Relaxed surfaces of HfTaB3 (Cmcm)

Miller indices refer to the conventional cell with roughly a = 3.4 Å, b = 19.6 Å, c = 3.2 Å. A slab's termination, or an adsorbate's site, needn't be the most stable one. Unless it was free, the lattice is the bulk crystal's, which may come from another functional.

A (131) slab (24 B, 8 Hf and 8 Ta atoms), relaxed in r2SCAN:
40
Lattice="4.6192 0 0 0.9086 10.3679 0 0 0 22.6044" pbc="T T F"
B 3.217 1.823 7.624
B 3.063 9.056 7.707
Ta 0.914 2.4 7.824
B 2.015 6.032 7.926
Hf 5.318 9.943 7.947
B 2.112 0.415 8.111
Hf 4.239 6.952 8.102
B 1.953 7.797 8.26
Ta 3.192 4.084 8.424
B 0.88 4.786 8.471
B 1.036 0.943 9.666
B 0.864 8.288 9.772
Ta 3.348 1.646 9.939
B 4.424 5.338 10.004
Hf 3.178 9.149 10.126
Hf 2.107 6.199 10.334
B 5.478 10.008 10.38
Ta 1.03 3.341 10.518
B 4.408 7.056 10.559
B 3.341 4.056 10.768
B 3.5 0.169 11.837
B 3.341 7.537 12.046
Ta 1.191 0.884 12.087
B 2.271 4.585 12.225
Hf 1.023 8.394 12.27
Hf 4.571 5.444 12.479
B 3.325 9.255 12.601
Ta 3.493 2.579 12.665
B 2.266 6.305 12.833
B 1.186 3.282 12.938
B 2.25 9.807 14.133
Ta 3.648 0.141 14.18
B 1.178 6.796 14.345
B 4.729 3.81 14.494
Hf 3.51 7.641 14.502
Hf 2.431 4.65 14.658
B 1.115 8.561 14.678
Ta 1.307 1.825 14.781
B 4.686 5.537 14.898
B 3.624 2.403 14.98

A (131) slab with OH added as an adsorbate (48 B, 1 H, 16 Hf, 1 O and 16 Ta atoms), relaxed in r2SCAN with the first 40 atoms held:
82
Lattice="9.2384 0 0 0.9086 10.3679 0 0 0 22.6044" pbc="T T F"
B 3.217 1.823 6.374
B 7.836 1.823 6.374
B 3.063 9.056 6.457
B 7.682 9.056 6.457
Ta 0.914 2.4 6.574
Ta 5.534 2.4 6.574
B 2.015 6.032 6.676
B 6.635 6.032 6.676
Hf 5.318 9.943 6.697
Hf 9.937 9.943 6.697
B 2.112 0.415 6.861
B 6.731 0.415 6.861
Hf 4.239 6.952 6.852
Hf 8.858 6.952 6.852
B 1.953 7.797 7.01
B 6.572 7.797 7.01
Ta 3.192 4.084 7.174
Ta 7.812 4.084 7.174
B 0.88 4.786 7.221
B 5.499 4.786 7.221
B 1.036 0.943 8.416
B 5.655 0.943 8.416
B 0.864 8.288 8.522
B 5.483 8.288 8.522
Ta 3.348 1.646 8.689
Ta 7.967 1.646 8.689
B 4.424 5.338 8.754
B 9.043 5.338 8.754
Hf 3.178 9.149 8.876
Hf 7.798 9.149 8.876
Hf 2.107 6.199 9.084
Hf 6.726 6.199 9.084
B 5.478 10.008 9.13
B 10.097 10.008 9.13
Ta 1.03 3.341 9.268
Ta 5.649 3.341 9.268
B 4.408 7.056 9.309
B 9.028 7.056 9.309
B 3.341 4.056 9.518
B 7.96 4.056 9.518
B 3.505 0.168 10.586
B 8.123 0.172 10.582
Ta 1.196 0.885 10.839
Ta 5.813 0.88 10.829
B 3.343 7.538 10.792
B 7.961 7.542 10.794
B 2.275 4.582 10.971
B 6.887 4.581 10.974
Hf 1.026 8.401 11.017
Hf 5.645 8.394 11.017
Hf 4.573 5.44 11.226
Hf 9.181 5.448 11.258
B 7.947 9.267 11.337
Ta 3.497 2.577 11.415
Ta 8.111 2.575 11.405
B 3.33 9.254 11.351
B 2.264 6.304 11.588
B 6.882 6.304 11.592
B 1.184 3.289 11.697
B 5.801 3.264 11.666
Ta 3.661 0.133 12.933
Ta 8.275 0.141 12.927
B 2.261 9.803 12.884
B 6.89 9.798 12.879
B 5.791 6.797 13.05
B 1.218 6.806 13.06
B 9.373 3.773 13.205
Hf 3.528 7.639 13.244
Hf 8.127 7.677 13.227
B 4.752 3.8 13.254
Hf 2.469 4.637 13.404
Hf 7.023 4.615 13.405
B 1.121 8.548 13.434
B 5.752 8.549 13.425
Ta 1.328 1.809 13.527
Ta 5.944 1.826 13.512
B 4.708 5.538 13.646
B 3.644 2.397 13.733
B 8.259 2.412 13.739
B 9.436 5.498 13.684
O 8.389 5.924 14.734
H 8.672 5.881 15.654

A (131) slab with OH added as an adsorbate (48 B, 1 H, 16 Hf, 1 O and 16 Ta atoms), relaxed in r2SCAN with the first 40 atoms held:
82
Lattice="9.2384 0 0 0.9086 10.3679 0 0 0 22.6044" pbc="T T F"
B 3.217 1.823 6.374
B 7.836 1.823 6.374
B 3.063 9.056 6.457
B 7.682 9.056 6.457
Ta 0.914 2.4 6.574
Ta 5.534 2.4 6.574
B 2.015 6.032 6.676
B 6.635 6.032 6.676
Hf 5.318 9.943 6.697
Hf 9.937 9.943 6.697
B 2.112 0.415 6.861
B 6.731 0.415 6.861
Hf 4.239 6.952 6.852
Hf 8.858 6.952 6.852
B 1.953 7.797 7.01
B 6.572 7.797 7.01
Ta 3.192 4.084 7.174
Ta 7.812 4.084 7.174
B 0.88 4.786 7.221
B 5.499 4.786 7.221
B 1.036 0.943 8.416
B 5.655 0.943 8.416
B 0.864 8.288 8.522
B 5.483 8.288 8.522
Ta 3.348 1.646 8.689
Ta 7.967 1.646 8.689
B 4.424 5.338 8.754
B 9.043 5.338 8.754
Hf 3.178 9.149 8.876
Hf 7.798 9.149 8.876
Hf 2.107 6.199 9.084
Hf 6.726 6.199 9.084
B 5.478 10.008 9.13
B 10.097 10.008 9.13
Ta 1.03 3.341 9.268
Ta 5.649 3.341 9.268
B 4.408 7.056 9.309
B 9.028 7.056 9.309
B 3.341 4.056 9.518
B 7.96 4.056 9.518
B 3.503 0.164 10.587
B 8.118 0.173 10.59
Ta 1.193 0.881 10.828
Ta 5.813 0.886 10.842
B 3.341 7.537 10.796
B 7.96 7.539 10.798
B 2.263 4.587 10.965
B 6.889 4.587 10.995
Hf 1.022 8.393 11.018
Hf 5.645 8.394 11.023
Hf 4.565 5.447 11.216
Hf 9.181 5.439 11.238
B 7.944 9.256 11.348
Ta 3.491 2.57 11.391
Ta 8.11 2.578 11.419
B 3.331 9.254 11.356
B 2.259 6.304 11.577
B 6.881 6.304 11.585
B 1.191 3.287 11.677
B 5.806 3.286 11.721
Ta 3.669 0.146 12.932
Ta 8.266 0.134 12.932
B 2.256 9.801 12.871
B 6.868 9.816 12.919
B 4.645 3.823 13.099
B 1.171 6.796 13.094
B 5.801 6.784 13.067
B 9.354 3.798 13.229
Hf 3.514 7.638 13.249
Hf 8.127 7.643 13.25
Hf 2.424 4.653 13.408
B 1.118 8.559 13.429
B 5.745 8.551 13.435
Ta 1.341 1.811 13.514
Hf 7.026 4.631 13.537
Ta 5.949 1.876 13.603
B 8.387 2.319 13.639
B 4.659 5.53 13.617
B 9.29 5.536 13.644
B 3.609 2.437 13.704
O 6.362 3.289 15.15
H 5.547 3.609 15.56

A (131) slab with OH added as an adsorbate (48 B, 1 H, 16 Hf, 1 O and 16 Ta atoms), relaxed in r2SCAN with the first 40 atoms held:
82
Lattice="9.2384 0 0 0.9086 10.3679 0 0 0 22.6044" pbc="T T F"
B 3.217 1.823 6.374
B 7.836 1.823 6.374
B 3.063 9.056 6.457
B 7.682 9.056 6.457
Ta 0.914 2.4 6.574
Ta 5.534 2.4 6.574
B 2.015 6.032 6.676
B 6.635 6.032 6.676
Hf 5.318 9.943 6.697
Hf 9.937 9.943 6.697
B 2.112 0.415 6.861
B 6.731 0.415 6.861
Hf 4.239 6.952 6.852
Hf 8.858 6.952 6.852
B 1.953 7.797 7.01
B 6.572 7.797 7.01
Ta 3.192 4.084 7.174
Ta 7.812 4.084 7.174
B 0.88 4.786 7.221
B 5.499 4.786 7.221
B 1.036 0.943 8.416
B 5.655 0.943 8.416
B 0.864 8.288 8.522
B 5.483 8.288 8.522
Ta 3.348 1.646 8.689
Ta 7.967 1.646 8.689
B 4.424 5.338 8.754
B 9.043 5.338 8.754
Hf 3.178 9.149 8.876
Hf 7.798 9.149 8.876
Hf 2.107 6.199 9.084
Hf 6.726 6.199 9.084
B 5.478 10.008 9.13
B 10.097 10.008 9.13
Ta 1.03 3.341 9.268
Ta 5.649 3.341 9.268
B 4.408 7.056 9.309
B 9.028 7.056 9.309
B 3.341 4.056 9.518
B 7.96 4.056 9.518
B 3.496 0.167 10.579
B 8.115 0.174 10.589
Ta 1.187 0.887 10.827
Ta 5.803 0.881 10.832
B 3.343 7.536 10.795
B 7.961 7.537 10.795
B 2.275 4.584 10.973
B 6.887 4.58 10.98
Hf 1.023 8.396 11.019
Hf 5.643 8.395 11.019
Hf 4.573 5.437 11.231
Hf 9.188 5.444 11.226
B 3.328 9.258 11.35
Ta 3.501 2.569 11.412
Ta 8.104 2.569 11.418
B 7.939 9.258 11.352
B 2.266 6.308 11.58
B 6.886 6.3 11.582
B 1.186 3.285 11.678
B 5.804 3.274 11.707
Ta 8.263 0.148 12.93
Ta 3.648 0.152 12.913
B 2.25 9.81 12.872
B 6.87 9.802 12.863
B 1.178 6.799 13.083
B 5.798 6.797 13.092
B 4.733 3.799 13.238
B 9.351 3.814 13.221
Hf 3.516 7.648 13.252
Hf 8.13 7.643 13.252
Hf 2.437 4.654 13.409
Hf 7.053 4.659 13.417
B 1.113 8.57 13.42
B 5.741 8.571 13.425
Ta 1.305 1.829 13.527
B 4.688 5.534 13.645
B 9.304 5.543 13.639
B 3.57 2.438 13.714
B 8.29 2.406 13.691
Ta 5.916 1.787 13.788
O 5.901 1.566 15.683
H 5.127 1.449 16.236
